Relaxed structures from a DFT study of K on Si's site in SiC (P63mc)

They can include metastable forms and reference structures, such as a clean host or a free molecule. Learned potentials proposed many of the starting structures, and made any amorphous part.

A periodic cell (C48KSi47, charge -3), relaxed in r2SCAN:
96
Lattice="0 0 10.0772 9.2335 5.3309 0 0 10.6619 0" pbc="T T T"
Si 3.078 5.333 0.011
Si 6.157 10.664 0.011
C 1.536 2.664 1.882
C 4.618 2.667 1.884
C 3.077 5.332 1.896
C 6.158 5.33 1.882
C 1.54 8 1.881
C 4.615 7.997 1.884
C 7.697 7.995 1.881
C 3.076 10.661 1.882
C 6.156 10.662 1.896
C 9.232 10.661 1.883
C 7.695 13.33 1.882
C 0 0 2.342
Si 3.07 1.774 2.509
Si 1.537 4.44 2.51
Si 4.618 4.444 2.511
Si 0 7.116 2.51
Si 3.074 7.11 2.511
Si 6.161 7.104 2.51
Si 4.614 9.774 2.51
Si 7.693 9.77 2.51
Si 6.157 12.441 2.511
Si 7.702 4.447 2.575
Si 9.232 7.097 2.576
Si 1.529 9.778 2.575
C 3.07 1.773 4.411
C 4.602 4.434 4.403
C 1.537 4.46 4.402
C 0 7.117 4.411
C 3.092 7.101 4.404
C 6.162 7.104 4.411
C 4.63 9.765 4.403
C 7.694 9.79 4.403
C 6.14 12.432 4.403
C 7.642 4.413 4.469
C 9.232 7.168 4.469
C 1.59 9.744 4.469
Si -0.001 0 5.009
Si 1.535 2.691 5.048
Si 4.607 2.66 5.041
Si -0.001 5.343 5.04
Si 3.078 5.331 5.038
Si 6.136 5.316 5.048
Si 1.562 7.987 5.049
Si 4.626 7.991 5.04
Si 7.697 8.022 5.048
Si 3.098 10.647 5.048
Si 6.155 10.663 5.038
Si 7.671 13.318 5.048
C -0.001 0.001 6.946
C 1.544 2.7 6.901
C 4.61 2.663 6.93
C 3.078 5.331 6.921
C 6.123 5.32 6.901
C 1.564 7.973 6.903
C 4.622 7.993 6.928
C 7.686 8.031 6.902
C 3.11 10.65 6.902
C 6.155 10.663 6.921
C 9.232 10.669 6.928
C 7.669 13.306 6.903
Si 1.591 0.919 7.548
Si 7.643 6.251 7.548
Si 9.232 8.881 7.55
Si 3.078 3.555 7.577
Si 6.161 3.557 7.551
Si 1.541 6.218 7.576
Si 4.616 6.219 7.577
Si 0.002 8.827 7.551
Si 3.074 8.887 7.55
Si 6.155 8.888 7.577
Si 4.618 11.551 7.577
Si 7.694 11.551 7.577
C 1.93 1.114 9.274
C 7.308 6.445 9.276
C 0.003 8.447 9.281
C 6.171 3.564 9.445
C 3.067 8.892 9.445
C 9.232 8.871 9.445
C 3.126 3.611 9.467
C 1.565 6.15 9.466
C 4.546 6.234 9.466
C 6.108 8.945 9.467
C 7.673 11.485 9.466
C 4.69 11.565 9.467
Si 1.594 2.68 10.041
Si 6.116 5.372 10.041
Si 1.525 7.944 10.041
Si 7.639 8.013 10.04
Si 3.117 10.703 10.041
Si 7.712 13.277 10.041
K 0.003 0.009 10.055
Si 4.631 2.675 10.065
Si -0.001 5.314 10.064
Si 4.601 8.005 10.065

A periodic cell (C48KSi47, charge -1, atomic moments summing to 1.2 μB), relaxed in r2SCAN:
96
Lattice="0 0 10.0772 9.2335 5.3309 0 0 10.6619 0" pbc="T T T"
Si 1.578 2.723 0.008
Si 3.077 5.331 0.011
Si 6.095 5.346 0.002
Si 1.561 7.935 0.003
Si 7.651 8.045 0.002
Si 3.146 10.668 0.008
Si 6.154 10.662 0.011
Si 7.676 13.267 0.003
C 1.536 2.665 1.895
C 4.617 2.667 1.885
C 3.076 5.33 1.893
C 6.156 5.329 1.892
C 1.542 7.999 1.892
C 4.616 7.996 1.884
C 7.697 7.999 1.891
C 3.075 10.661 1.895
C 6.152 10.663 1.893
C 9.231 10.663 1.884
C 7.693 13.331 1.893
C 0 0.001 2.232
Si 3.074 1.776 2.519
Si 1.535 4.444 2.519
Si 4.615 4.442 2.519
Si 3.078 7.107 2.518
Si 6.158 7.106 2.516
Si 4.616 9.771 2.519
Si 7.692 9.775 2.518
Si 6.153 12.44 2.519
Si 9.232 12.444 2.516
Si 7.712 4.455 2.565
Si 9.229 7.086 2.566
Si 1.518 9.783 2.566
C 3.072 1.775 4.415
C 4.605 4.436 4.407
C 1.536 4.457 4.407
C 0 7.115 4.413
C 3.09 7.102 4.406
C 6.16 7.106 4.413
C 4.627 9.766 4.407
C 7.694 9.788 4.406
C 6.143 12.434 4.407
C -0.001 1.819 4.466
C 7.658 4.423 4.466
C 1.575 9.753 4.466
Si 0 0.001 5.023
Si 1.537 2.687 5.039
Si 4.611 2.663 5.037
Si -0.001 5.34 5.038
Si 3.078 5.332 5.032
Si 6.139 5.32 5.04
Si 1.558 7.988 5.039
Si 4.624 7.992 5.038
Si 7.696 8.019 5.039
Si 3.095 10.651 5.039
Si 6.156 10.663 5.032
Si 7.676 13.32 5.04
C 1.55 2.698 6.907
C 4.615 2.666 6.928
C 0 5.334 6.928
C 3.078 5.333 6.916
C 6.124 5.324 6.905
C 1.562 7.973 6.905
C 4.619 7.996 6.928
C 7.685 8.029 6.904
C 3.111 10.656 6.907
C 6.156 10.662 6.916
C 7.672 13.304 6.906
C 9.231 5.33 6.996
Si 1.599 0.924 7.508
Si -0.001 3.553 7.549
Si 6.16 3.557 7.549
Si 7.629 6.259 7.524
Si 0.001 8.81 7.522
Si 3.077 8.885 7.549
Si 3.087 3.567 7.56
Si 1.544 6.211 7.564
Si 4.607 6.221 7.565
Si 6.151 8.894 7.564
Si 7.69 11.541 7.564
Si 4.631 11.553 7.56
C 1.939 1.12 9.301
C 7.306 6.449 9.305
C 0.005 8.432 9.304
C 6.172 3.564 9.449
C 3.067 8.89 9.448
C 9.231 8.873 9.448
C 3.116 3.592 9.455
C 1.558 6.165 9.456
C 4.555 6.229 9.458
C 6.116 8.932 9.456
C 7.672 11.494 9.458
C 4.666 11.566 9.455
K 0.011 10.665 9.915
Si 4.628 2.674 10.075
Si 4.607 7.999 10.073
Si 9.23 10.652 10.073

A periodic cell (C48KSi47, charge +1, atomic moments summing to 1.2 μB), relaxed in r2SCAN:
96
Lattice="0 0 10.0772 9.2335 5.3309 0 0 10.6619 0" pbc="T T T"
K 0.008 0.007 0.013
Si 1.579 2.739 0.003
Si 3.078 5.333 0.002
Si 6.075 5.328 0.004
Si 1.582 7.93 0.004
Si 7.657 8.069 0.003
Si 3.161 10.66 0.003
Si 6.157 10.663 0.002
Si 7.651 13.261 0.004
C 1.534 2.663 1.888
C 4.614 2.665 1.879
C 3.077 5.332 1.882
C 6.158 5.328 1.888
C 1.538 8.002 1.888
C 4.617 7.996 1.878
C 7.699 7.994 1.887
C 3.073 10.659 1.888
C 6.155 10.662 1.882
C 9.232 10.664 1.878
C 7.693 13.332 1.888
C 9.231 5.33 2.353
Si 3.078 1.778 2.52
Si 4.606 4.438 2.517
Si 1.537 4.452 2.517
Si 3.084 7.103 2.517
Si 6.152 7.109 2.52
Si 4.623 9.768 2.517
Si 7.693 9.783 2.517
Si 6.145 12.434 2.517
Si 9.231 12.436 2.52
Si 7.647 4.416 2.594
Si 9.232 7.159 2.595
Si 1.581 9.748 2.595
C 3.075 1.776 4.41
C 4.608 4.438 4.401
C 1.538 4.452 4.401
C 3.084 7.105 4.401
C 6.157 7.107 4.41
C 4.623 9.769 4.401
C 7.694 9.783 4.401
C 6.146 12.435 4.401
C 9.232 12.442 4.41
C -0.001 1.806 4.477
C 7.669 4.429 4.476
C 1.562 9.76 4.477
Si 1.55 2.689 5.039
Si 4.615 2.665 5.032
Si 0 5.334 5.031
Si 3.078 5.332 5.026
Si 6.131 5.33 5.039
Si 1.552 7.977 5.04
Si 4.618 7.996 5.031
Si 7.684 8.02 5.04
Si 3.102 10.66 5.039
Si 6.156 10.662 5.025
Si 7.68 13.308 5.039
Si 0 0.001 5.064
C 1.55 2.695 6.906
C 4.618 2.667 6.92
C 0 5.33 6.92
C 3.078 5.332 6.908
C 6.126 5.327 6.906
C 1.557 7.974 6.907
C 4.615 7.998 6.92
C 7.684 8.025 6.907
C 3.108 10.658 6.906
C 6.156 10.662 6.908
C 7.676 13.305 6.906
C 0 0.001 7.013
Si 1.598 0.923 7.499
Si 0.001 3.554 7.54
Si 3.091 3.568 7.548
Si 6.157 3.556 7.54
Si 1.545 6.204 7.548
Si 4.601 6.225 7.547
Si 7.637 6.254 7.499
Si 0 8.82 7.5
Si 3.078 8.886 7.54
Si 6.145 8.899 7.547
Si 7.691 11.535 7.547
Si 4.634 11.555 7.548
C 1.918 1.108 9.305
C 7.322 6.435 9.308
C 0 8.458 9.309
C 0.001 3.537 9.442
C 3.118 3.59 9.445
C 6.171 3.564 9.443
C 1.55 6.171 9.445
C 4.57 6.239 9.444
C 3.063 8.895 9.443
C 6.119 8.921 9.445
C 7.688 11.502 9.444
C 4.667 11.568 9.445
Si 4.627 2.673 10.072
Si 0 5.318 10.071
Si 4.605 8.004 10.071

A periodic cell (C48KSi47, charge +1, atomic moments summing to 2.4 μB), relaxed in r2SCAN:
96
Lattice="0 0 10.0772 9.2335 5.3309 0 0 10.6619 0" pbc="T T T"
Si 1.579 2.739 0.006
Si 3.078 5.332 0.002
Si 6.073 5.329 0.006
Si 1.583 7.927 0.006
Si 7.656 8.071 0.006
Si 3.161 10.66 0.006
Si 6.156 10.663 0.003
Si 7.651 13.258 0.006
C 1.536 2.665 1.889
C 4.616 2.666 1.879
C -0.001 5.332 1.878
C 3.077 5.332 1.882
C 6.157 5.33 1.889
C 1.538 8 1.889
C 4.616 7.996 1.878
C 7.697 7.996 1.889
C 3.075 10.661 1.889
C 6.155 10.662 1.882
C 7.693 13.33 1.889
C 9.232 5.331 2.334
Si 3.079 1.779 2.52
Si 4.606 4.438 2.518
Si 1.537 4.452 2.518
Si 3.084 7.103 2.517
Si 6.151 7.11 2.519
Si 4.624 9.768 2.517
Si 7.693 9.783 2.518
Si 6.145 12.434 2.518
Si 9.231 12.435 2.52
Si 7.65 4.418 2.589
Si 9.232 7.157 2.59
Si 1.579 9.749 2.59
C 3.076 1.777 4.41
C 4.609 4.438 4.401
C 1.538 4.452 4.401
C 3.084 7.105 4.401
C 6.156 7.108 4.409
C 4.623 9.769 4.401
C 7.695 9.782 4.401
C 6.147 12.435 4.401
C 9.232 12.441 4.41
C 0 1.8 4.475
C 7.673 4.432 4.474
C 1.558 9.763 4.475
Si 1.55 2.688 5.038
Si 4.616 2.666 5.033
Si 0 5.333 5.032
Si 3.078 5.332 5.026
Si 6.132 5.33 5.038
Si 1.551 7.978 5.038
Si 4.617 7.997 5.032
Si 7.684 8.018 5.038
Si 3.101 10.661 5.038
Si 6.156 10.662 5.026
Si 7.681 13.309 5.038
Si 0 0.001 5.072
C 1.55 2.694 6.905
C 4.618 2.667 6.922
C 0 5.33 6.921
C 3.078 5.332 6.908
C 6.126 5.327 6.905
C 1.557 7.975 6.905
C 4.615 7.998 6.921
C 7.684 8.025 6.905
C 3.107 10.658 6.905
C 6.156 10.663 6.908
C 7.676 13.305 6.905
C 0 0.001 7.025
Si 1.602 0.925 7.503
Si 0.001 3.554 7.541
Si 3.09 3.568 7.548
Si 6.158 3.556 7.541
Si 1.545 6.205 7.548
Si 4.601 6.225 7.548
Si 7.634 6.256 7.504
Si 0 8.815 7.504
Si 3.077 8.886 7.541
Si 6.145 8.899 7.548
Si 7.69 11.535 7.548
Si 4.634 11.555 7.548
C 1.922 1.11 9.311
C 7.316 6.439 9.312
C 0 8.448 9.312
C 0.001 3.537 9.444
C 3.118 3.59 9.445
C 6.173 3.565 9.444
C 1.551 6.17 9.445
C 4.569 6.238 9.444
C 3.062 8.895 9.444
C 6.118 8.921 9.444
C 7.686 11.501 9.445
C 4.667 11.568 9.445
K 0.004 0.003 10.062
Si 4.628 2.672 10.072
Si 0 5.319 10.071
Si 4.605 8.004 10.071

A periodic cell (C48KSi47, charge +3), relaxed in r2SCAN:
96
Lattice="0 0 10.0772 9.2335 5.3309 0 0 10.6619 0" pbc="T T T"
Si 1.567 2.749 0.025
Si 3.077 5.342 0.013
Si 6.079 5.315 0.02
Si 1.603 7.956 0.027
Si 7.689 8.075 0.025
Si 3.161 10.635 0.029
Si 6.161 10.655 0.013
Si 7.645 13.267 0.02
C 1.538 2.667 1.896
C 4.612 2.663 1.875
C 3.074 5.33 1.881
C 6.149 5.329 1.894
C 1.542 7.996 1.899
C 4.62 7.993 1.876
C 7.695 8.001 1.897
C 3.077 10.66 1.898
C 6.15 10.661 1.881
C 9.232 10.667 1.875
C 7.689 13.323 1.895
C 9.225 5.326 2.4
Si 3.082 1.78 2.522
Si 4.6 4.433 2.52
Si 1.533 4.458 2.523
Si 3.091 7.1 2.522
Si 6.149 7.11 2.521
Si 4.626 9.762 2.524
Si 7.693 9.79 2.521
Si 6.138 12.431 2.521
Si 9.231 12.434 2.522
Si 7.629 4.405 2.581
Si 9.23 7.174 2.585
Si 1.593 9.739 2.587
C 3.077 1.777 4.408
C 4.607 4.437 4.4
C 1.536 4.453 4.401
C 3.086 7.103 4.402
C 6.154 7.109 4.408
C 4.623 9.767 4.402
C 7.693 9.785 4.401
C 6.145 12.435 4.401
C 9.232 12.439 4.409
C 0.001 1.793 4.479
C 7.679 4.434 4.479
C 1.551 9.767 4.481
Si 1.558 2.69 5.026
Si 4.616 2.666 5.03
Si 3.076 5.331 5.024
Si 6.124 5.336 5.028
Si 1.549 7.971 5.027
Si 4.615 7.997 5.03
Si 7.677 8.02 5.026
Si 3.107 10.666 5.026
Si 6.154 10.662 5.024
Si 9.232 10.662 5.03
Si 7.682 13.299 5.03
Si 9.232 5.331 5.074
C 1.542 2.693 6.901
C 4.614 2.665 6.917
C 3.076 5.332 6.906
C 6.129 5.322 6.903
C 1.561 7.983 6.902
C 4.618 7.995 6.917
C 7.693 8.024 6.901
C 3.102 10.651 6.901
C 6.154 10.662 6.906
C 9.232 10.665 6.917
C 7.673 13.31 6.905
C 0 0.002 7.032
Si 1.605 0.928 7.496
Si 0.001 3.561 7.534
Si 3.087 3.567 7.532
Si 6.15 3.551 7.534
Si 1.542 6.21 7.531
Si 4.599 6.224 7.537
Si 7.627 6.258 7.507
Si 3.083 8.883 7.535
Si 6.146 8.894 7.531
Si 7.688 11.534 7.537
Si 4.63 11.553 7.531
Si 9.232 14.142 7.507
C 7.304 6.455 9.325
C 0.01 8.432 9.326
C 1.961 11.789 9.318
C 0.007 3.551 9.437
C 3.104 3.583 9.431
C 1.537 6.197 9.426
C 4.568 6.23 9.434
C 3.081 8.888 9.438
C 6.131 8.901 9.427
C 7.677 11.5 9.435
C 4.642 11.56 9.429
C 6.168 14.222 9.435
K 0.032 0.026 10.073
Si 4.623 2.671 10.075
Si 4.617 7.993 10.073
Si 9.23 10.663 10.073

A periodic cell (C48KSi47, charge -2, atomic moments summing to 0.6 μB), relaxed in r2SCAN:
96
Lattice="0 0 10.0772 9.2335 5.3309 0 0 10.6619 0" pbc="T T T"
Si 3.083 5.324 0.011
Si 6.158 10.663 0.011
C 1.545 2.664 1.889
C 0.007 5.329 1.885
C 3.086 5.331 1.896
C 6.165 5.331 1.887
C 1.545 7.997 1.887
C 4.619 7.998 1.884
C 7.703 7.994 1.887
C 3.082 10.662 1.89
C 6.161 10.658 1.896
C 4.625 13.327 1.886
C 7.703 13.327 1.886
C 0.01 10.661 2.299
Si 1.543 4.437 2.514
Si 4.621 4.438 2.517
Si 0.007 7.114 2.514
Si 3.077 7.109 2.514
Si 6.16 7.108 2.513
Si 4.615 9.777 2.515
Si 7.702 9.775 2.516
Si 3.077 12.433 2.516
Si 6.163 12.44 2.514
Si 0.014 1.758 2.577
Si 1.532 9.78 2.569
Si 7.72 15.107 2.578
C 3.073 1.774 4.417
C 4.605 4.435 4.406
C 1.54 4.457 4.407
C 0.003 7.117 4.415
C 3.093 7.102 4.405
C 6.163 7.106 4.41
C 4.631 9.768 4.407
C 7.697 9.792 4.406
C 6.145 12.434 4.405
C 0.001 1.83 4.472
C 7.651 4.418 4.471
C 1.585 9.748 4.472
Si 0.003 0.001 5.021
Si 0.004 5.344 5.04
Si 3.077 5.332 5.035
Si 6.136 5.318 5.038
Si 1.562 7.989 5.049
Si 4.625 7.995 5.036
Si 7.699 8.024 5.039
Si 6.157 10.666 5.035
Si 4.611 13.322 5.04
Si 7.677 13.318 5.049
Si 1.54 2.688 5.052
Si 3.096 10.65 5.052
C 1.546 2.695 6.912
C 4.613 2.665 6.93
C 0.001 5.338 6.93
C 3.075 5.33 6.919
C 6.118 5.327 6.901
C 1.562 7.977 6.906
C 4.619 7.998 6.925
C 7.681 8.036 6.901
C 3.105 10.655 6.911
C 6.156 10.669 6.919
C 7.673 13.308 6.908
C 9.228 5.333 6.972
Si 0.004 3.555 7.55
Si 7.641 6.255 7.488
Si 6.161 14.217 7.548
Si 1.595 0.921 7.573
Si 3.082 3.558 7.575
Si 1.543 6.22 7.575
Si 4.599 6.223 7.558
Si 0.004 8.816 7.562
Si 3.072 8.89 7.554
Si 6.147 8.903 7.558
Si 7.695 11.549 7.574
Si 4.62 11.552 7.575
C 7.25 6.485 9.268
C 0.014 8.468 9.304
C 1.876 11.739 9.317
C 0.008 3.54 9.447
C 3.07 8.89 9.447
C 6.181 14.224 9.446
C 3.129 3.599 9.465
C 1.577 6.157 9.465
C 4.558 6.238 9.454
C 6.112 8.93 9.454
C 7.676 11.484 9.465
C 4.684 11.555 9.465
K 9.09 5.378 10.006
Si 1.599 2.666 10.054
Si 0.011 5.32 10.069
Si 6.072 5.337 10.073
Si 1.534 7.95 10.053
Si 4.594 8.01 10.07
Si 7.655 8.072 10.074
Si 3.102 10.697 10.054
Si 4.634 13.326 10.07
Si 7.722 13.268 10.054

A periodic cell (C48KSi47, atomic moments summing to 1.8 μB), relaxed in r2SCAN:
96
Lattice="0 0 10.0772 9.2335 5.3309 0 0 10.6619 0" pbc="T T T"
Si 1.575 2.723 -0.001
Si 3.078 5.334 0.008
Si 1.573 7.941 0
Si 3.144 10.664 0
Si 6.157 10.662 0.009
C 1.537 2.67 1.889
C 4.614 2.665 1.881
C 0 5.335 1.88
C 3.077 5.332 1.889
C 6.153 5.329 1.887
C 1.543 7.998 1.889
C 4.62 7.995 1.88
C 7.697 8 1.888
C 3.078 10.659 1.889
C 6.154 10.661 1.889
C 7.69 13.326 1.888
C 9.232 5.331 2.323
Si 3.075 1.776 2.516
Si 4.609 4.438 2.516
Si 1.537 4.452 2.518
Si 3.084 7.105 2.517
Si 6.155 7.108 2.517
Si 4.621 9.768 2.518
Si 7.694 9.782 2.516
Si 6.146 12.434 2.517
Si 9.232 12.441 2.517
Si 7.661 4.423 2.575
Si 9.232 7.144 2.576
Si 1.567 9.756 2.576
C 3.074 1.776 4.41
C 4.606 4.436 4.402
C 1.538 4.457 4.403
C 0 7.113 4.41
C 3.089 7.103 4.403
C 6.159 7.107 4.41
C 4.627 9.766 4.403
C 7.695 9.787 4.402
C 6.143 12.433 4.403
C -0.001 1.811 4.467
C 7.665 4.426 4.466
C 1.566 9.758 4.467
Si 1.547 2.69 5.037
Si 4.613 2.664 5.036
Si 0 5.337 5.036
Si 3.079 5.332 5.032
Si 6.132 5.327 5.038
Si 9.232 5.332 5.043
Si 1.556 7.98 5.038
Si 4.622 7.994 5.037
Si 7.687 8.02 5.039
Si 3.102 10.657 5.037
Si 6.156 10.662 5.032
Si 7.678 13.31 5.037
C 1.545 2.692 6.905
C 4.615 2.665 6.925
C 0 5.335 6.925
C 3.077 5.33 6.916
C 6.129 5.324 6.905
C 1.558 7.979 6.905
C 4.619 7.996 6.926
C 7.689 8.024 6.905
C 3.103 10.655 6.904
C 6.156 10.664 6.916
C 7.676 13.309 6.905
C 9.232 5.331 6.986
Si 1.591 0.918 7.514
Si 0.001 3.555 7.545
Si 6.157 3.554 7.545
Si 7.642 6.251 7.518
Si 0.001 8.826 7.517
Si 3.078 8.886 7.546
Si 3.084 3.561 7.557
Si 1.544 6.213 7.556
Si 4.607 6.221 7.557
Si 6.151 8.894 7.556
Si 7.692 11.543 7.558
Si 4.626 11.552 7.557
C 1.916 1.105 9.307
C 7.32 6.441 9.306
C 0.005 8.454 9.308
C 0.001 3.548 9.445
C 6.166 3.561 9.444
C 1.555 6.173 9.45
C 3.073 8.889 9.445
C 6.121 8.926 9.45
C 3.112 3.592 9.451
C 4.562 6.231 9.451
C 7.678 11.499 9.452
C 4.664 11.562 9.451
K 0.001 0.004 10.043
Si 4.622 2.67 10.07
Si 6.089 5.336 10.074
Si 4.611 7.999 10.07
Si 7.661 8.055 10.076
Si 9.232 10.657 10.07
Si 7.665 13.269 10.075

A periodic cell (C48KSi47, charge +2, atomic moments summing to 0.6 μB), relaxed in r2SCAN:
96
Lattice="0 0 10.0772 9.2335 5.3309 0 0 10.6619 0" pbc="T T T"
Si 1.577 2.734 0.009
Si 3.085 5.333 0.009
Si 6.077 5.327 0.013
Si 1.597 7.939 0.015
Si 7.673 8.078 0.015
Si 3.155 10.657 0.01
Si 6.161 10.668 0.01
Si 7.653 13.263 0.013
C 1.539 2.666 1.889
C 4.618 2.666 1.878
C 0.003 5.333 1.878
C 3.08 5.332 1.883
C 6.159 5.33 1.89
C 1.543 7.999 1.892
C 4.62 7.997 1.878
C 7.7 7.999 1.891
C 3.078 10.661 1.89
C 6.157 10.663 1.883
C 7.695 13.33 1.891
C 0.002 0 2.346
Si 3.082 1.78 2.52
Si 4.61 4.437 2.521
Si 1.541 4.453 2.519
Si 0.003 7.105 2.521
Si 3.09 7.105 2.521
Si 6.154 7.113 2.521
Si 4.627 9.77 2.52
Si 7.698 9.787 2.52
Si 6.148 12.436 2.521
Si 0.004 1.829 2.589
Si 7.653 4.418 2.592
Si 1.585 9.75 2.589
C 3.07 1.773 4.408
C 4.606 4.435 4.401
C 1.537 4.453 4.401
C 3.087 7.103 4.402
C 6.159 7.105 4.408
C 4.624 9.767 4.401
C 7.694 9.786 4.401
C 6.143 12.434 4.402
C 9.232 12.445 4.408
C 7.667 4.428 4.472
C 9.232 7.136 4.47
C 1.56 9.761 4.471
Si 1.545 2.688 5.037
Si 4.607 2.661 5.032
Si 3.074 5.33 5.028
Si 6.126 5.326 5.036
Si 1.551 7.978 5.036
Si 4.618 7.994 5.031
Si 7.683 8.019 5.035
Si 3.098 10.658 5.038
Si 6.151 10.661 5.027
Si 9.231 10.666 5.031
Si 7.675 13.307 5.037
Si 9.227 5.33 5.061
C 1.545 2.692 6.904
C 4.613 2.664 6.92
C 0 5.334 6.917
C 3.078 5.331 6.91
C 6.125 5.323 6.902
C 1.561 7.977 6.902
C 4.619 7.996 6.918
C 7.688 8.027 6.9
C 3.103 10.654 6.904
C 6.155 10.663 6.909
C 7.673 13.307 6.903
C 9.232 5.331 7.017
Si 1.595 0.922 7.505
Si 0 3.557 7.541
Si 3.083 3.564 7.548
Si 6.149 3.551 7.54
Si 1.541 6.206 7.544
Si 4.599 6.223 7.545
Si 7.626 6.255 7.498
Si 3.08 8.884 7.542
Si 6.145 8.896 7.544
Si 7.688 11.536 7.545
Si 4.626 11.551 7.547
Si 9.229 14.142 7.501
C 7.305 6.455 9.308
C 0.009 8.439 9.311
C 1.911 11.763 9.31
C 0.004 3.546 9.442
C 3.111 3.59 9.443
C 6.17 3.563 9.44
C 1.551 6.18 9.439
C 4.572 6.239 9.441
C 3.074 8.892 9.442
C 6.126 8.917 9.438
C 7.688 11.504 9.441
C 4.661 11.561 9.442
Si 4.627 2.672 10.076
Si 0.005 5.325 10.075
K 9.211 5.328 10.071
Si 4.614 8.004 10.075

A periodic cell (C48KSi47, charge +2, atomic moments summing to 0.6 μB), relaxed in r2SCAN:
96
Lattice="0 0 10.0772 9.2335 5.3309 0 0 10.6619 0" pbc="T T T"
Si 1.579 2.736 0.001
Si 3.08 5.328 0
Si 6.072 5.321 0.004
Si 1.586 7.933 0.001
Si 7.665 8.076 0.003
Si 3.159 10.655 0.001
Si 6.161 10.664 -0.001
Si 7.655 13.262 0.002
K 9.208 5.348 0.065
C 1.537 2.664 1.888
C 4.617 2.665 1.876
C 0 5.334 1.876
C 3.078 5.331 1.878
C 6.159 5.33 1.888
C 1.539 8.002 1.887
C 4.617 7.996 1.875
C 7.699 7.995 1.886
C 3.076 10.662 1.887
C 6.156 10.662 1.876
C 7.694 13.333 1.888
C 0.001 0 2.415
Si 3.083 1.78 2.518
Si 4.603 4.435 2.517
Si 1.538 4.456 2.517
Si -0.001 7.105 2.517
Si 3.085 7.101 2.515
Si 6.149 7.112 2.517
Si 4.627 9.769 2.515
Si 7.694 9.788 2.516
Si 6.144 12.433 2.517
Si 0.002 1.848 2.596
Si 7.633 4.408 2.596
Si 1.601 9.739 2.591
C 3.079 1.778 4.407
C 1.538 4.449 4.4
C 4.61 4.438 4.398
C -0.001 7.106 4.407
C 3.084 7.103 4.398
C 6.154 7.109 4.406
C 4.623 9.769 4.397
C 7.694 9.782 4.397
C 6.149 12.435 4.398
C 0.001 1.794 4.485
C 7.68 4.434 4.484
C 1.553 9.767 4.483
Si 1.56 2.688 5.038
Si 0 5.329 5.032
Si 3.077 5.331 5.024
Si 6.125 5.336 5.033
Si 1.55 7.97 5.033
Si 4.614 7.998 5.029
Si 7.676 8.021 5.033
Si 3.108 10.666 5.035
Si 6.156 10.663 5.024
Si 4.62 13.327 5.032
Si 7.683 13.299 5.037
Si 0 0 5.087
C 1.547 2.689 6.907
C 4.62 2.666 6.918
C 0.001 5.328 6.919
C 3.077 5.331 6.905
C 6.127 5.324 6.901
C 1.558 7.978 6.902
C 4.615 7.998 6.917
C 7.686 8.025 6.901
C 3.103 10.657 6.904
C 6.156 10.662 6.905
C 7.679 13.307 6.906
C 9.231 5.332 7.025
Si 1.595 0.92 7.506
Si 0.001 3.553 7.539
Si 3.091 3.566 7.545
Si 1.544 6.205 7.545
Si 4.598 6.225 7.541
Si 7.634 6.256 7.494
Si 0.001 8.82 7.506
Si 3.077 8.886 7.539
Si 6.144 8.899 7.541
Si 7.691 11.533 7.545
Si 4.634 11.554 7.544
Si 6.158 14.215 7.538
C 7.309 6.445 9.307
C 0.004 8.469 9.315
C 1.904 11.758 9.315
C 0.002 3.54 9.443
C 3.115 3.586 9.442
C 6.173 3.564 9.441
C 1.551 6.176 9.441
C 4.57 6.238 9.439
C 3.067 8.892 9.442
C 6.119 8.916 9.438
C 7.687 11.506 9.443
C 4.661 11.564 9.441
Si 0.002 5.322 10.069
Si 4.608 8.002 10.068
Si 4.627 13.331 10.069

A periodic cell (C48KSi47, charge +2, atomic moments summing to 1.8 μB), relaxed in r2SCAN:
96
Lattice="0 0 10.0772 9.2335 5.3309 0 0 10.6619 0" pbc="T T T"
K 0.01 0.009 0.107
C 1.536 2.662 1.885
C 4.615 2.666 1.873
C 3.076 5.331 1.874
C 6.157 5.33 1.886
C 1.534 8 1.886
C 4.615 7.997 1.872
C 7.695 7.992 1.885
C 3.072 10.663 1.886
C 6.154 10.662 1.874
C 9.232 10.662 1.872
C 7.694 13.33 1.886
Si 3.083 1.782 2.517
Si 4.601 4.435 2.515
Si 1.537 4.456 2.514
C 9.228 5.329 2.459
Si 3.086 7.1 2.514
Si 6.145 7.112 2.515
Si 4.627 9.767 2.514
Si 7.691 9.787 2.513
Si 6.141 12.431 2.514
Si 9.23 12.43 2.516
Si 7.619 4.4 2.596
Si 9.23 7.189 2.595
Si 1.606 9.732 2.597
C 3.079 1.778 4.405
C 1.538 4.449 4.396
C 4.61 4.439 4.396
C -0.001 7.106 4.405
C 3.083 7.104 4.396
C 6.152 7.11 4.404
C 4.621 9.771 4.396
C 7.694 9.782 4.396
C 6.148 12.436 4.396
C 0.001 1.788 4.487
C 7.684 4.437 4.487
C 1.548 9.769 4.49
Si 1.562 2.691 5.035
Si 4.619 2.667 5.031
Si 0 5.328 5.03
Si 3.078 5.331 5.024
Si 6.121 5.34 5.035
Si 1.549 7.965 5.036
Si 4.613 7.999 5.03
Si 7.671 8.022 5.034
Si 3.111 10.67 5.036
Si 6.155 10.663 5.024
Si 7.684 13.295 5.035
Si 0 0.001 5.104
C 1.546 2.69 6.903
C 4.618 2.667 6.917
C 0 5.331 6.916
C 3.079 5.332 6.905
C 6.133 5.326 6.901
C 1.556 7.98 6.904
C 4.617 7.998 6.916
C 7.689 8.021 6.901
C 3.102 10.656 6.904
C 6.156 10.663 6.905
C 7.678 13.311 6.902
C 0.001 0.001 7.029
Si 1.596 0.922 7.505
Si 0.001 3.556 7.537
Si 3.091 3.567 7.543
Si 6.155 3.555 7.538
Si 1.546 6.204 7.543
Si 4.601 6.225 7.542
Si 7.64 6.253 7.505
Si 0 8.822 7.507
Si 3.08 8.885 7.538
Si 6.146 8.899 7.542
Si 7.692 11.536 7.542
Si 4.635 11.555 7.543
C 1.906 1.101 9.312
C 7.335 6.427 9.314
C 0 8.473 9.315
C 0.001 3.54 9.44
C 3.114 3.587 9.441
C 6.169 3.562 9.44
C 1.551 6.176 9.441
C 4.575 6.236 9.44
C 3.066 8.893 9.441
C 6.123 8.918 9.44
C 7.688 11.508 9.44
C 4.664 11.566 9.441
Si 1.574 2.739 10.074
Si 4.623 2.67 10.064
Si 0 5.323 10.064
Si 3.079 5.333 10.072
Si 6.078 5.323 10.074
Si 1.584 7.933 10.075
Si 4.61 8.002 10.063
Si 7.662 8.069 10.074
Si 3.159 10.657 10.074
Si 6.157 10.664 10.072
Si 7.649 13.265 10.075
